Relaxed structures from a DFT study of an adlayer of CH3 on Mo/Si-terminated tetragonal MoSi2(110)

They can include metastable forms and reference structures, such as a clean host or a free molecule. Learned potentials proposed many of the starting structures, and made any amorphous part.

A slab (C13H39Mo28Si56), relaxed in rev-vdW-DF2 with the first 42 atoms held:
136
Lattice="12.0174 0 0 -6.0044 10.4182 0 0 0 25" pbc="T T F"
Si 10.746 0.245 6
Mo 8.155 0.744 6
Si 5.564 1.243 6
Si 3.021 1.733 6
Mo 0.43 2.232 6
Si 9.857 2.732 6
Si 7.314 3.222 6
Mo 4.723 3.721 6
Si 2.132 4.22 6
Si -0.411 4.71 6
Mo -3.002 5.209 6
Si 6.424 5.708 6
Si 3.881 6.198 6
Mo 1.29 6.697 6
Si -1.301 7.197 6
Si -3.844 7.686 6
Mo 5.583 8.186 6
Si 2.992 8.685 6
Si 0.449 9.175 6
Mo -2.142 9.674 6
Si -4.733 10.173 6
Mo 0 0 8.274
Si 9.426 0.499 8.274
Si 6.884 0.989 8.274
Mo 4.293 1.488 8.274
Si 1.702 1.988 8.274
Si -0.841 2.477 8.274
Mo 8.585 2.977 8.274
Si 5.994 3.476 8.274
Si 3.451 3.966 8.274
Mo 0.86 4.465 8.274
Si -1.731 4.964 8.274
Si 7.744 5.454 8.274
Mo 5.153 5.953 8.274
Si 2.562 6.452 8.274
Si 0.019 6.942 8.274
Mo -2.572 7.441 8.274
Si 6.854 7.941 8.274
Si 4.312 8.431 8.274
Mo 1.721 8.93 8.274
Si -0.871 9.429 8.274
Si -3.413 9.919 8.274
Mo -2.983 5.202 10.449
Si 10.758 0.25 10.534
Mo 8.155 0.754 10.541
Si 3.094 1.884 10.454
Mo 0.462 2.221 10.506
Si 9.875 2.752 10.53
Mo 4.729 3.739 10.544
Si -0.417 4.698 10.533
Mo 1.278 6.695 10.493
Si -4.781 10.04 10.464
Si 5.579 1.243 10.622
Si 7.333 3.249 10.56
Si 2.124 4.23 10.589
Si 6.426 5.681 10.592
Si 3.876 6.19 10.563
Si -1.308 7.192 10.552
Si -3.829 7.662 10.562
Mo 5.558 8.196 10.593
Si 2.962 8.675 10.609
Si 0.443 9.194 10.609
Mo -2.145 9.668 10.576
Si 2.308 0.642 12.233
Si 6.933 7.481 12.625
Si 9.545 0.643 12.651
Si -0.775 2.511 12.722
Si 6.134 3.578 12.728
Si -1.784 4.992 12.697
Si 2.489 6.471 12.69
Si -0.029 6.902 12.737
Mo -0.025 0.123 12.812
Mo 8.655 3.027 12.759
Mo 0.81 4.503 12.774
Mo 5.017 5.923 12.816
Mo -2.584 7.284 12.771
Mo 1.692 8.881 12.833
Si 6.958 1.002 12.947
Mo 4.469 1.584 12.891
Si 3.355 3.91 12.886
Si -0.959 9.31 12.946
Si 4.257 8.539 12.958
Si 7.725 5.337 13.682
Si 1.526 2.252 13.831
H -3.347 8.824 13.877
C -4.457 8.673 13.98
H -4.724 9.763 14.122
C 7.598 0.207 14.628
H 3.92 0.689 14.616
H 5.376 6.737 14.631
C 4.768 7.694 14.625
H 2.378 9.822 14.571
C -1.563 10.101 14.626
C 3.916 4.888 14.708
C 5.322 2.421 14.897
C 1.537 7.826 14.947
C 11.307 0.305 15.032
C 9.04 2.992 15.027
H 5.887 3.358 14.997
H 3.402 3.961 15.015
H 3.225 5.681 15.001
C -2.019 6.995 15.001
H -4.614 8.254 14.985
H 8.186 1.003 15.092
C 0.47 4.639 15.074
H 1.567 6.744 15.105
H -2.34 9.486 15.087
H 3.895 7.493 15.248
H 5.449 8.351 15.17
H 5.995 1.657 15.289
H 4.805 4.896 15.344
H -1.097 7.508 15.294
H 0.856 10.265 15.345
H 4.331 10.258 15.256
H -0.753 1.324 15.426
H 9.608 2.116 15.352
H -0.208 3.856 15.445
H 9.593 3.861 15.408
H 0.022 5.59 15.361
H -1.934 5.97 15.374
H 0.577 8.173 15.353
H -0.776 10.217 15.373
H 4.483 2.499 15.598
H 8.074 2.977 15.554
H 1.409 4.546 15.637
C 7.405 5.489 15.576
H -2.834 7.466 15.572
H 2.315 8.271 15.581
H 6.048 10.193 15.648
C 1.847 1.942 15.688
H 7.019 6.484 15.844
H 2.146 0.897 15.855
H 6.672 4.75 15.927
H 2.623 2.591 16.116
H 8.312 5.326 16.167
H 0.933 2.126 16.267

A slab (C13H39Mo28Si56), relaxed in rev-vdW-DF2 with the first 42 atoms held:
136
Lattice="12.0174 0 0 -6.0044 10.4182 0 0 0 25" pbc="T T F"
Si 10.746 0.245 6
Mo 8.155 0.744 6
Si 5.564 1.243 6
Si 3.021 1.733 6
Mo 0.43 2.232 6
Si 9.857 2.732 6
Si 7.314 3.222 6
Mo 4.723 3.721 6
Si 2.132 4.22 6
Si -0.411 4.71 6
Mo -3.002 5.209 6
Si 6.424 5.708 6
Si 3.881 6.198 6
Mo 1.29 6.697 6
Si -1.301 7.197 6
Si -3.844 7.686 6
Mo 5.583 8.186 6
Si 2.992 8.685 6
Si 0.449 9.175 6
Mo -2.142 9.674 6
Si -4.733 10.173 6
Mo 0 0 8.274
Si 9.426 0.499 8.274
Si 6.884 0.989 8.274
Mo 4.293 1.488 8.274
Si 1.702 1.988 8.274
Si -0.841 2.477 8.274
Mo 8.585 2.977 8.274
Si 5.994 3.476 8.274
Si 3.451 3.966 8.274
Mo 0.86 4.465 8.274
Si -1.731 4.964 8.274
Si 7.744 5.454 8.274
Mo 5.153 5.953 8.274
Si 2.562 6.452 8.274
Si 0.019 6.942 8.274
Mo -2.572 7.441 8.274
Si 6.854 7.941 8.274
Si 4.312 8.431 8.274
Mo 1.721 8.93 8.274
Si -0.871 9.429 8.274
Si -3.413 9.919 8.274
Si 3.092 1.883 10.446
Si 10.756 0.255 10.549
Mo 8.16 0.755 10.524
Mo 0.464 2.221 10.515
Si 9.875 2.746 10.533
Mo 4.728 3.736 10.545
Si -0.419 4.695 10.537
Mo -2.985 5.196 10.451
Mo 1.277 6.695 10.497
Si -1.311 7.188 10.549
Si -4.782 10.039 10.47
Si 5.577 1.245 10.613
Si 7.333 3.244 10.56
Si 2.122 4.233 10.595
Si 6.424 5.68 10.592
Si 3.874 6.192 10.564
Si -3.83 7.66 10.559
Mo 5.558 8.196 10.595
Si 2.965 8.681 10.604
Si 0.439 9.192 10.6
Mo -2.146 9.669 10.576
Si 2.31 0.661 12.235
Si 6.936 7.47 12.624
Si 9.505 0.586 12.693
Si -0.79 2.496 12.727
Si 6.127 3.577 12.723
Si -1.794 4.972 12.701
Si 2.478 6.489 12.705
Si -0.035 6.904 12.734
Mo -0.017 0.125 12.817
Mo 8.645 2.99 12.765
Mo 0.809 4.507 12.784
Mo 5.008 5.925 12.821
Mo -2.586 7.269 12.766
Mo 1.685 8.926 12.814
Si 6.975 0.967 12.866
Mo 4.487 1.579 12.91
Si 3.363 3.9 12.882
Si -0.962 9.284 12.939
Si 4.266 8.543 12.958
Si 7.739 5.318 13.678
Si 1.498 2.258 13.841
H -3.33 8.809 13.865
C -4.44 8.658 13.975
H -4.699 9.751 14.108
H 3.919 0.645 14.614
H 5.372 6.733 14.636
C 4.786 7.704 14.629
C -1.549 10.065 14.625
C 7.622 0.089 14.697
C 3.957 4.885 14.706
H 7.502 1.157 14.937
C 5.285 2.386 14.932
C 1.644 7.808 14.893
C 11.36 0.305 15.049
C 8.984 2.892 15.042
H 5.934 3.266 15.031
H 3.378 3.985 14.977
H 3.31 5.701 15.03
C -2.008 6.971 14.996
H -4.593 8.247 14.984
H 2.646 10.341 15.034
C 0.509 4.695 15.08
H 1.843 6.742 15.052
H -2.317 9.442 15.093
H 5.49 8.353 15.153
H 4.839 4.819 15.346
H -1.1 7.512 15.291
H 3.926 7.524 15.276
H 0.643 7.969 15.316
H 0.939 9.948 15.337
H 4.432 10.182 15.299
H 11.237 1.323 15.429
H 5.852 1.569 15.38
H 9.445 1.96 15.375
H 9.624 3.708 15.408
H 0.131 5.676 15.368
H -1.891 5.947 15.361
H -0.753 10.186 15.361
H -0.215 3.957 15.457
H 2.35 8.375 15.508
H 4.43 2.554 15.595
H 8.028 2.985 15.577
H 1.443 4.542 15.636
C 7.426 5.464 15.572
H -2.834 7.417 15.57
C 1.839 1.969 15.696
H -5.869 10.261 15.659
H 7.058 6.463 15.848
H 2.17 0.934 15.875
H 6.682 4.735 15.92
H 2.597 2.644 16.114
H 8.336 5.28 16.152
H 0.923 2.135 16.275

A slab (C13H39Mo28Si56), relaxed in rev-vdW-DF2 with the first 42 atoms held:
136
Lattice="12.0174 0 0 -6.0044 10.4182 0 0 0 25" pbc="T T F"
Si 10.746 0.245 6
Mo 8.155 0.744 6
Si 5.564 1.243 6
Si 3.021 1.733 6
Mo 0.43 2.232 6
Si 9.857 2.732 6
Si 7.314 3.222 6
Mo 4.723 3.721 6
Si 2.132 4.22 6
Si -0.411 4.71 6
Mo -3.002 5.209 6
Si 6.424 5.708 6
Si 3.881 6.198 6
Mo 1.29 6.697 6
Si -1.301 7.197 6
Si -3.844 7.686 6
Mo 5.583 8.186 6
Si 2.992 8.685 6
Si 0.449 9.175 6
Mo -2.142 9.674 6
Si -4.733 10.173 6
Mo 0 0 8.274
Si 9.426 0.499 8.274
Si 6.884 0.989 8.274
Mo 4.293 1.488 8.274
Si 1.702 1.988 8.274
Si -0.841 2.477 8.274
Mo 8.585 2.977 8.274
Si 5.994 3.476 8.274
Si 3.451 3.966 8.274
Mo 0.86 4.465 8.274
Si -1.731 4.964 8.274
Si 7.744 5.454 8.274
Mo 5.153 5.953 8.274
Si 2.562 6.452 8.274
Si 0.019 6.942 8.274
Mo -2.572 7.441 8.274
Si 6.854 7.941 8.274
Si 4.312 8.431 8.274
Mo 1.721 8.93 8.274
Si -0.871 9.429 8.274
Si -3.413 9.919 8.274
Mo 8.164 0.758 10.492
Si 3.092 1.884 10.454
Mo 0.46 2.211 10.51
Si 9.873 2.744 10.529
Si 7.332 3.255 10.545
Mo 4.732 3.741 10.531
Si -0.417 4.699 10.549
Mo -2.983 5.201 10.466
Si 3.887 6.193 10.535
Mo 1.27 6.7 10.516
Si -4.79 10.035 10.46
Si 10.743 0.254 10.569
Si 5.577 1.247 10.571
Si 2.12 4.22 10.582
Si 6.43 5.687 10.597
Si -1.296 7.193 10.608
Si -3.818 7.66 10.583
Mo 5.561 8.187 10.596
Si 2.965 8.683 10.601
Si 0.439 9.185 10.603
Mo -2.147 9.669 10.578
Si 2.303 0.631 12.225
Si 2.531 6.397 12.599
Si 6.922 7.485 12.645
Si 9.437 0.562 12.742
Si 6.945 1.028 12.71
Si -0.819 2.468 12.715
Si 6.12 3.581 12.717
Si -1.782 4.976 12.716
Mo -0.031 0.109 12.817
Mo 8.632 2.979 12.751
Mo 0.807 4.432 12.764
Mo 5.005 5.917 12.823
Mo -2.58 7.291 12.824
Mo 1.707 9.008 12.813
Mo 4.481 1.591 12.852
Si 3.349 3.876 12.886
Si -0.938 9.333 12.923
Si -0.023 6.861 13.045
Si 4.244 8.525 12.964
Si 7.716 5.322 13.685
Si 1.493 2.222 13.832
C -4.494 8.685 14.002
H -3.377 8.813 13.954
H -4.746 9.78 14.13
H 1.853 8.034 14.523
H 3.925 0.742 14.581
C -1.522 10.172 14.585
C 3.911 4.822 14.707
H 5.275 6.736 14.695
C 0.869 7.475 14.651
C 4.67 7.692 14.665
C 5.464 2.402 14.815
H 6.014 3.346 14.932
C 1.959 10.113 14.917
C 9.01 2.928 15.024
H 3.444 3.876 15.028
H 3.197 5.595 15.003
H -4.702 8.272 15.001
C 11.372 0.333 15.053
H 8.268 0.735 15.059
H 6.194 1.639 15.112
C 0.376 4.473 15.069
C -2.191 7.047 15.094
H -2.276 9.544 15.069
H 1.255 6.603 15.194
H 3.757 7.495 15.241
H 5.318 8.357 15.244
H 9.604 2.068 15.34
H 4.813 4.863 15.322
H -0.219 5.348 15.34
H 0.271 8.088 15.331
H -0.712 10.318 15.306
H 4.391 10.316 15.283
H -0.665 1.353 15.445
H 9.534 3.816 15.401
H 0.992 9.985 15.415
H -0.188 3.612 15.452
H -1.906 6.06 15.472
H -1.451 7.758 15.468
H 2.683 9.496 15.473
H 4.671 2.427 15.575
H 8.049 2.868 15.554
H 1.311 4.528 15.648
C 7.361 5.425 15.579
H -3.135 7.297 15.589
C 1.916 1.889 15.67
H 6.105 10.205 15.664
H 2.189 0.834 15.813
H 6.636 4.67 15.911
H 6.954 6.408 15.859
H 2.745 2.506 16.045
H 8.262 5.263 16.179
H 1.055 2.099 16.315

A slab (C13H39Mo28Si56), relaxed in rev-vdW-DF2 with the first 42 atoms held:
136
Lattice="12.0174 0 0 -6.0044 10.4182 0 0 0 25" pbc="T T F"
Si 10.746 0.245 6
Mo 8.155 0.744 6
Si 5.564 1.243 6
Si 3.021 1.733 6
Mo 0.43 2.232 6
Si 9.857 2.732 6
Si 7.314 3.222 6
Mo 4.723 3.721 6
Si 2.132 4.22 6
Si -0.411 4.71 6
Mo -3.002 5.209 6
Si 6.424 5.708 6
Si 3.881 6.198 6
Mo 1.29 6.697 6
Si -1.301 7.197 6
Si -3.844 7.686 6
Mo 5.583 8.186 6
Si 2.992 8.685 6
Si 0.449 9.175 6
Mo -2.142 9.674 6
Si -4.733 10.173 6
Mo 0 0 8.274
Si 9.426 0.499 8.274
Si 6.884 0.989 8.274
Mo 4.293 1.488 8.274
Si 1.702 1.988 8.274
Si -0.841 2.477 8.274
Mo 8.585 2.977 8.274
Si 5.994 3.476 8.274
Si 3.451 3.966 8.274
Mo 0.86 4.465 8.274
Si -1.731 4.964 8.274
Si 7.744 5.454 8.274
Mo 5.153 5.953 8.274
Si 2.562 6.452 8.274
Si 0.019 6.942 8.274
Mo -2.572 7.441 8.274
Si 6.854 7.941 8.274
Si 4.312 8.431 8.274
Mo 1.721 8.93 8.274
Si -0.871 9.429 8.274
Si -3.413 9.919 8.274
Mo 8.164 0.757 10.491
Si 3.092 1.883 10.454
Mo 0.459 2.21 10.51
Si 9.872 2.744 10.528
Si 7.331 3.255 10.545
Mo 4.732 3.74 10.531
Si -0.418 4.699 10.55
Mo -2.983 5.2 10.466
Si 3.886 6.192 10.535
Mo 1.269 6.699 10.516
Si -4.791 10.034 10.46
Si 10.742 0.254 10.569
Si 5.577 1.246 10.571
Si 2.12 4.22 10.582
Si 6.43 5.686 10.597
Si -1.297 7.193 10.608
Si -3.818 7.66 10.584
Mo 5.561 8.187 10.596
Si 2.965 8.682 10.601
Si 0.439 9.184 10.603
Mo -2.147 9.669 10.578
Si 2.302 0.629 12.225
Si 2.53 6.396 12.599
Si 6.922 7.482 12.645
Si 9.436 0.561 12.741
Si 6.944 1.027 12.71
Si -0.82 2.467 12.715
Mo 8.631 2.978 12.75
Si 6.119 3.579 12.717
Si -1.784 4.974 12.717
Mo -0.033 0.108 12.817
Mo 0.806 4.43 12.763
Mo 5.005 5.915 12.823
Mo -2.581 7.29 12.825
Mo 1.706 9.006 12.813
Mo 4.479 1.59 12.851
Si 3.347 3.874 12.885
Si -0.939 9.334 12.924
Si -0.025 6.859 13.044
Si 4.242 8.522 12.963
Si 7.716 5.321 13.684
Si 1.491 2.22 13.83
C -4.496 8.681 14.004
H -3.38 8.811 13.957
H -4.753 9.774 14.134
H 1.851 8.033 14.523
H 3.923 0.745 14.581
C 0.869 7.472 14.65
C -1.525 10.175 14.585
C 3.908 4.819 14.707
H 5.273 6.732 14.695
C 4.669 7.689 14.664
C 5.466 2.403 14.812
H 6.019 3.345 14.928
C 1.958 10.11 14.917
C 9.009 2.926 15.023
H 3.433 3.876 15.027
H 3.197 5.596 15.001
H -4.704 8.264 15.001
C 11.367 0.33 15.053
H 8.268 0.731 15.059
H 6.194 1.639 15.108
C 0.374 4.469 15.068
C -2.191 7.049 15.095
H -2.279 9.546 15.068
H 1.255 6.6 15.192
H 3.755 7.492 15.24
H 5.317 8.354 15.243
H 9.604 2.065 15.338
H 4.809 4.854 15.325
H -0.22 5.345 15.341
H 0.268 8.083 15.33
H -0.716 10.32 15.307
H 4.384 10.316 15.281
H -0.667 1.349 15.447
H 9.534 3.813 15.4
H 0.989 9.985 15.414
H -0.191 3.608 15.45
H -1.901 6.063 15.471
H -1.454 7.763 15.468
H 2.678 9.492 15.475
H 4.674 2.432 15.572
H 8.049 2.866 15.554
H 1.31 4.521 15.648
C 7.361 5.424 15.579
H -3.136 7.295 15.59
C 1.914 1.882 15.668
H 6.098 10.199 15.664
H 2.171 0.823 15.809
H 6.636 4.67 15.912
H 6.956 6.408 15.858
H 2.754 2.485 16.041
H 8.264 5.261 16.178
H 1.058 2.104 16.316

A slab (C14H42Mo28Si56), relaxed in rev-vdW-DF2 with the first 42 atoms held:
140
Lattice="12.0174 0 0 -6.0044 10.4182 0 0 0 25" pbc="T T F"
Si 10.746 0.245 6
Mo 8.155 0.744 6
Si 5.564 1.243 6
Si 3.021 1.733 6
Mo 0.43 2.232 6
Si 9.857 2.732 6
Si 7.314 3.222 6
Mo 4.723 3.721 6
Si 2.132 4.22 6
Si -0.411 4.71 6
Mo -3.002 5.209 6
Si 6.424 5.708 6
Si 3.881 6.198 6
Mo 1.29 6.697 6
Si -1.301 7.197 6
Si -3.844 7.686 6
Mo 5.583 8.186 6
Si 2.992 8.685 6
Si 0.449 9.175 6
Mo -2.142 9.674 6
Si -4.733 10.173 6
Mo 0 0 8.274
Si 9.426 0.499 8.274
Si 6.884 0.989 8.274
Mo 4.293 1.488 8.274
Si 1.702 1.988 8.274
Si -0.841 2.477 8.274
Mo 8.585 2.977 8.274
Si 5.994 3.476 8.274
Si 3.451 3.966 8.274
Mo 0.86 4.465 8.274
Si -1.731 4.964 8.274
Si 7.744 5.454 8.274
Mo 5.153 5.953 8.274
Si 2.562 6.452 8.274
Si 0.019 6.942 8.274
Mo -2.572 7.441 8.274
Si 6.854 7.941 8.274
Si 4.312 8.431 8.274
Mo 1.721 8.93 8.274
Si -0.871 9.429 8.274
Si -3.413 9.919 8.274
Si 3.086 1.891 10.433
Si 10.777 0.238 10.537
Mo 8.161 0.757 10.55
Mo 0.481 2.205 10.497
Si 7.324 3.264 10.549
Mo 4.72 3.742 10.516
Mo -2.982 5.209 10.456
Si 3.865 6.192 10.542
Mo 1.277 6.68 10.469
Si -4.782 10.04 10.463
Si 5.585 1.246 10.601
Si 9.896 2.791 10.568
Si 2.111 4.216 10.598
Si -0.408 4.66 10.577
Si 6.428 5.69 10.591
Si -1.298 7.176 10.554
Si -3.825 7.658 10.571
Mo 5.563 8.203 10.584
Si 2.969 8.683 10.607
Si 0.436 9.179 10.581
Mo -2.15 9.661 10.568
Si 2.278 0.686 12.202
Si 9.787 1.104 12.551
Si 2.502 6.441 12.649
Si 6.917 7.541 12.626
Si 6.055 3.626 12.675
Si -1.746 4.949 12.713
Mo 8.512 3.144 12.789
Mo 0.86 4.5 12.796
Mo 5.009 5.936 12.784
Si -0.004 6.894 12.768
Mo -2.574 7.268 12.771
Mo 1.631 8.815 12.775
Mo -0.039 0.13 12.892
Si 7.02 0.899 12.883
Mo 4.486 1.565 12.866
Si 3.363 3.893 12.873
Si 4.228 8.554 12.94
Si -0.949 9.31 12.884
Si 7.622 5.433 13.7
Si 1.538 2.218 13.841
Si -0.901 2.767 13.757
H -3.299 8.833 13.84
C -4.419 8.736 13.947
H -4.604 9.85 14.076
C 7.89 0.129 14.458
H 2.361 9.514 14.459
H 3.909 0.597 14.553
H 5.243 6.637 14.631
C 4.7 7.623 14.578
C -1.49 10.069 14.581
H 8.783 0.72 14.673
C 3.952 4.852 14.662
C 1.03 7.915 14.835
C 5.197 2.335 14.883
C 8.244 3.075 15.032
H 5.612 3.331 15.016
H 3.41 3.944 14.983
H 3.296 5.664 14.958
C -2.121 6.958 15.019
H 0.422 7.023 14.993
H -4.594 8.346 14.958
C 11.394 0.029 15.124
C 0.97 4.917 15.075
H 5.407 8.236 15.13
H -2.184 9.404 15.106
H 5.973 1.646 15.229
H 3.797 7.497 15.187
H 4.837 4.845 15.297
H 1.66 5.709 15.343
H 0.483 8.732 15.316
H 4.384 10.054 15.324
H -0.659 10.271 15.261
H 7.256 0.131 15.355
H 8.576 2.126 15.447
H 7.217 3.193 15.354
H -1.955 5.936 15.382
H -1.273 7.556 15.357
H 1.943 7.736 15.423
H -0.007 5.219 15.461
H 4.362 2.264 15.588
H 8.802 3.846 15.553
C 7.251 5.689 15.588
H -2.996 7.339 15.561
H 6.103 9.769 15.615
H 2.556 0.855 15.707
H -0.543 0.956 15.675
C 1.999 1.8 15.665
C -1.075 2.974 15.662
H 1.288 4.054 15.665
H -1.435 3.995 15.834
H 6.892 6.705 15.797
H 6.483 4.996 15.956
H 10.243 2.293 16.149
H 2.589 2.566 16.187
H -0.119 2.908 16.177
H 8.129 5.524 16.221
H 1.101 1.632 16.265

A slab (C14H42Mo28Si56), relaxed in rev-vdW-DF2 with the first 42 atoms held:
140
Lattice="12.0174 0 0 -6.0044 10.4182 0 0 0 25" pbc="T T F"
Si 10.746 0.245 6
Mo 8.155 0.744 6
Si 5.564 1.243 6
Si 3.021 1.733 6
Mo 0.43 2.232 6
Si 9.857 2.732 6
Si 7.314 3.222 6
Mo 4.723 3.721 6
Si 2.132 4.22 6
Si -0.411 4.71 6
Mo -3.002 5.209 6
Si 6.424 5.708 6
Si 3.881 6.198 6
Mo 1.29 6.697 6
Si -1.301 7.197 6
Si -3.844 7.686 6
Mo 5.583 8.186 6
Si 2.992 8.685 6
Si 0.449 9.175 6
Mo -2.142 9.674 6
Si -4.733 10.173 6
Mo 0 0 8.274
Si 9.426 0.499 8.274
Si 6.884 0.989 8.274
Mo 4.293 1.488 8.274
Si 1.702 1.988 8.274
Si -0.841 2.477 8.274
Mo 8.585 2.977 8.274
Si 5.994 3.476 8.274
Si 3.451 3.966 8.274
Mo 0.86 4.465 8.274
Si -1.731 4.964 8.274
Si 7.744 5.454 8.274
Mo 5.153 5.953 8.274
Si 2.562 6.452 8.274
Si 0.019 6.942 8.274
Mo -2.572 7.441 8.274
Si 6.854 7.941 8.274
Si 4.312 8.431 8.274
Mo 1.721 8.93 8.274
Si -0.871 9.429 8.274
Si -3.413 9.919 8.274
Si 3.082 1.897 10.427
Mo -2.971 5.2 10.446
Si 10.773 0.234 10.529
Mo 0.482 2.208 10.496
Si 9.904 2.792 10.523
Si 7.323 3.267 10.522
Mo 4.715 3.744 10.512
Mo 1.282 6.686 10.493
Si -4.785 10.027 10.456
Mo 8.149 0.755 10.552
Si 5.569 1.237 10.591
Si 2.127 4.22 10.599
Si -0.382 4.662 10.552
Si 6.438 5.683 10.621
Si 3.876 6.193 10.559
Si -1.307 7.169 10.574
Si -3.82 7.637 10.571
Mo 5.554 8.2 10.589
Si 2.966 8.689 10.63
Si 0.432 9.182 10.602
Mo -2.158 9.649 10.585
Si 2.248 0.698 12.183
Si 9.765 1.144 12.51
Si 6.909 7.581 12.603
Mo 8.545 3.225 12.691
Si 6.054 3.56 12.654
Si -1.627 4.919 12.673
Si 2.526 6.46 12.681
Mo 0.888 4.508 12.799
Mo 5.076 5.915 12.845
Si 0.008 6.887 12.768
Mo -2.62 7.173 12.826
Mo 1.651 8.839 12.818
Mo -0.058 0.159 12.884
Si 6.948 0.969 12.852
Mo 4.457 1.561 12.856
Si 3.376 3.894 12.9
Si -0.958 9.249 12.931
Si 4.227 8.584 12.971
Si -0.855 2.767 13.688
H -3.259 8.816 13.811
Si 1.602 2.226 13.855
C -4.384 8.743 13.934
H -4.541 9.866 14.015
Si 7.462 5.563 14.108
H 2.441 9.824 14.377
C 7.808 0.348 14.477
H 3.89 0.58 14.535
H 8.345 2.857 14.636
H 5.289 6.661 14.633
C 4.703 7.634 14.576
C -1.489 10.059 14.597
C 3.947 4.868 14.708
H 8.608 1.028 14.798
C 5.228 2.347 14.873
H 5.583 3.367 14.979
C 8.011 3.87 14.992
H 3.401 3.962 15.023
H 3.28 5.685 14.97
C -1.966 6.947 15.017
C 1.319 8.059 14.994
H -4.568 8.39 14.952
C 11.372 0.037 15.097
C 0.868 4.859 15.107
H 5.4 8.247 15.139
H -2.179 9.408 15.145
H 6.043 1.708 15.218
H 1.026 7.039 15.216
H 3.807 7.473 15.182
H 7.156 0.164 15.337
H -0.966 7.313 15.269
H 4.359 10.076 15.312
H -0.661 10.291 15.269
H 4.817 4.876 15.37
H -0.066 5.322 15.434
H -2.038 5.933 15.431
H 0.533 8.707 15.4
H 1.673 5.502 15.45
H 4.404 2.244 15.587
C -1.259 2.925 15.564
H 7.141 3.625 15.604
H -2.676 7.563 15.591
H 2.231 8.26 15.576
H 6.082 9.765 15.571
H -0.539 0.958 15.653
C 1.994 1.842 15.697
H 0.979 3.943 15.691
H 8.801 4.193 15.667
H 2.49 0.864 15.78
H -1.493 3.977 15.752
H 9.912 2.306 15.886
C 7.184 6.173 15.962
H 6.887 7.214 16.125
H 2.628 2.591 16.191
H -0.421 2.703 16.228
H 1.08 1.765 16.293
H 6.384 5.551 16.396
H 8.088 5.993 16.557

A slab (C14H42Mo28Si56), relaxed in rev-vdW-DF2 with the first 42 atoms held:
140
Lattice="12.0174 0 0 -6.0044 10.4182 0 0 0 25" pbc="T T F"
Si 10.746 0.245 6
Mo 8.155 0.744 6
Si 5.564 1.243 6
Si 3.021 1.733 6
Mo 0.43 2.232 6
Si 9.857 2.732 6
Si 7.314 3.222 6
Mo 4.723 3.721 6
Si 2.132 4.22 6
Si -0.411 4.71 6
Mo -3.002 5.209 6
Si 6.424 5.708 6
Si 3.881 6.198 6
Mo 1.29 6.697 6
Si -1.301 7.197 6
Si -3.844 7.686 6
Mo 5.583 8.186 6
Si 2.992 8.685 6
Si 0.449 9.175 6
Mo -2.142 9.674 6
Si -4.733 10.173 6
Mo 0 0 8.274
Si 9.426 0.499 8.274
Si 6.884 0.989 8.274
Mo 4.293 1.488 8.274
Si 1.702 1.988 8.274
Si -0.841 2.477 8.274
Mo 8.585 2.977 8.274
Si 5.994 3.476 8.274
Si 3.451 3.966 8.274
Mo 0.86 4.465 8.274
Si -1.731 4.964 8.274
Si 7.744 5.454 8.274
Mo 5.153 5.953 8.274
Si 2.562 6.452 8.274
Si 0.019 6.942 8.274
Mo -2.572 7.441 8.274
Si 6.854 7.941 8.274
Si 4.312 8.431 8.274
Mo 1.721 8.93 8.274
Si -0.871 9.429 8.274
Si -3.413 9.919 8.274
Si 3.083 1.896 10.426
Mo 8.159 0.756 10.518
Mo 0.486 2.212 10.5
Si 7.331 3.245 10.548
Mo 4.723 3.738 10.514
Mo -2.979 5.193 10.455
Si 3.866 6.191 10.548
Mo 1.281 6.699 10.486
Si -1.297 7.168 10.542
Si -4.792 10.035 10.469
Si 10.772 0.292 10.592
Si 5.568 1.245 10.585
Si 9.903 2.744 10.613
Si 2.11 4.23 10.617
Si -0.406 4.652 10.582
Si 6.425 5.68 10.582
Si -3.824 7.653 10.552
Mo 5.56 8.199 10.588
Si 2.982 8.698 10.594
Si 0.434 9.188 10.576
Mo -2.148 9.659 10.569
Si 2.252 0.718 12.196
Si 6.942 7.487 12.602
Si 9.521 0.689 12.706
Si 6.062 3.608 12.676
Si -1.774 4.882 12.712
Si 2.487 6.509 12.683
Si -0.019 6.905 12.739
Mo -2.567 7.23 12.741
Si 6.934 0.945 12.798
Mo 8.505 3.019 12.78
Mo 0.867 4.543 12.835
Mo 5.004 5.925 12.793
Mo 1.71 8.949 12.782
Mo -0.034 0.142 12.884
Mo 4.449 1.562 12.873
Si 3.374 3.89 12.875
Si -0.937 9.251 12.886
Si 4.285 8.544 12.951
Si -0.944 2.585 13.62
Si 7.71 5.367 13.661
H -3.271 8.832 13.729
Si 1.488 2.228 13.878
C -4.378 8.694 13.904
H -4.588 9.804 14.033
H 3.856 0.517 14.501
C 7.532 0.034 14.62
H 5.365 6.605 14.593
C 4.854 7.613 14.567
C -1.531 9.994 14.568
C 3.985 4.878 14.692
H 7.149 1.05 14.815
C 1.854 7.892 14.825
C 5.061 2.318 14.921
H 2.282 6.897 14.93
H -4.486 8.318 14.931
H 8.545 0.095 15.033
C 8.215 2.918 15.024
H 3.38 4 14.976
H 3.368 5.709 15.011
C -1.946 6.944 14.96
H 5.635 8.205 15.027
H 5.577 3.266 15.053
C 0.889 4.913 15.106
H -2.249 9.328 15.054
C 5.375 10.402 15.11
H -0.984 7.403 15.23
H 0.917 9.807 15.246
H 7.177 2.987 15.336
H 4.859 4.812 15.34
H -1.915 5.918 15.341
H 4.039 7.512 15.285
H 0.862 7.817 15.293
H 4.396 9.942 15.307
H -0.756 10.205 15.303
H 5.687 1.564 15.406
H 8.606 1.988 15.425
H -0.09 5.281 15.418
H 2.479 8.545 15.443
H 4.162 2.383 15.537
C -1.107 2.902 15.525
H 8.731 3.716 15.548
H 1.597 5.641 15.482
C 7.373 5.635 15.547
H -2.717 7.465 15.549
H -1.455 3.933 15.646
H 6.125 9.769 15.608
H 2.619 0.934 15.74
H 11.388 0.911 15.665
C 1.942 1.796 15.702
H 1.092 4.018 15.693
H 7.012 6.649 15.758
H 6.627 4.933 15.942
H 10.208 2.251 16.041
H -0.162 2.84 16.058
H 1.046 1.49 16.249
H 8.275 5.492 16.152
H 2.402 2.615 16.273
